Relaxed surfaces of CaMgAsO4F (C2/c)

Miller indices refer to the conventional cell with roughly a = 6.7 Å, b = 8.9 Å, c = 7.0 Å, beta = 113.1°. A slab's termination, or an adsorbate's site, needn't be the most stable one. Unless it was free, the lattice is the bulk crystal's, which may come from another functional.

A (100) slab (8 As, 8 Ca, 8 F, 8 Mg and 32 O atoms), relaxed in r2SCAN:
64
Lattice="7.0654 0 0 0 8.9444 0 0 0 26.4401" pbc="T T F"
O 4.441 3.857 7.578
O 0.908 5.087 7.578
O 6.642 1.997 8.037
O 3.109 6.947 8.037
F 1.848 0.691 8.226
F 5.381 8.253 8.226
Ca 1.773 3.054 8.531
Ca 5.306 5.891 8.531
As 5.297 2.855 8.61
As 1.765 6.089 8.61
Mg 0.013 0.142 8.714
Mg 3.545 8.803 8.714
O 4.153 1.762 9.274
O 0.62 7.182 9.274
O 5.952 3.931 9.753
O 2.419 5.013 9.753
O 6.754 0.535 10.639
O 3.221 8.409 10.639
O 1.638 2.53 10.922
O 5.171 6.415 10.922
Ca 4.014 1.497 11.678
As 0.446 1.618 11.702
F 3.942 3.727 11.716
Mg 2.17 4.455 11.669
Mg 5.703 4.489 11.669
F 0.409 5.218 11.716
As 3.978 7.326 11.702
Ca 0.482 7.447 11.678
O 6.285 2.562 12.386
O 2.752 6.382 12.386
O 1.218 0.597 12.803
O 4.751 8.347 12.803
O 1.855 3.875 13.638
O 5.388 5.07 13.638
O 3.854 1.91 14.055
O 0.321 7.034 14.055
F 6.197 0.746 14.724
As 2.627 2.854 14.738
As 6.16 6.091 14.738
F 2.664 8.199 14.724
Mg 0.903 0.017 14.771
Ca 6.124 2.975 14.762
Ca 2.591 5.969 14.762
Mg 4.435 8.928 14.771
O 1.435 1.942 15.518
O 4.967 7.002 15.518
O 3.384 3.937 15.802
O 6.917 5.008 15.802
O 4.187 0.541 16.687
O 0.654 8.403 16.687
O 5.985 2.71 17.166
O 2.453 6.234 17.166
Mg 3.06 4.331 17.726
Mg 6.593 4.614 17.726
As 4.841 1.617 17.83
As 1.308 7.327 17.83
Ca 1.3 1.418 17.909
Ca 4.833 7.526 17.909
F 1.225 3.781 18.214
F 4.757 5.163 18.214
O 3.497 2.475 18.403
O 7.029 6.469 18.403
O 5.698 0.615 18.862
O 2.165 8.329 18.862
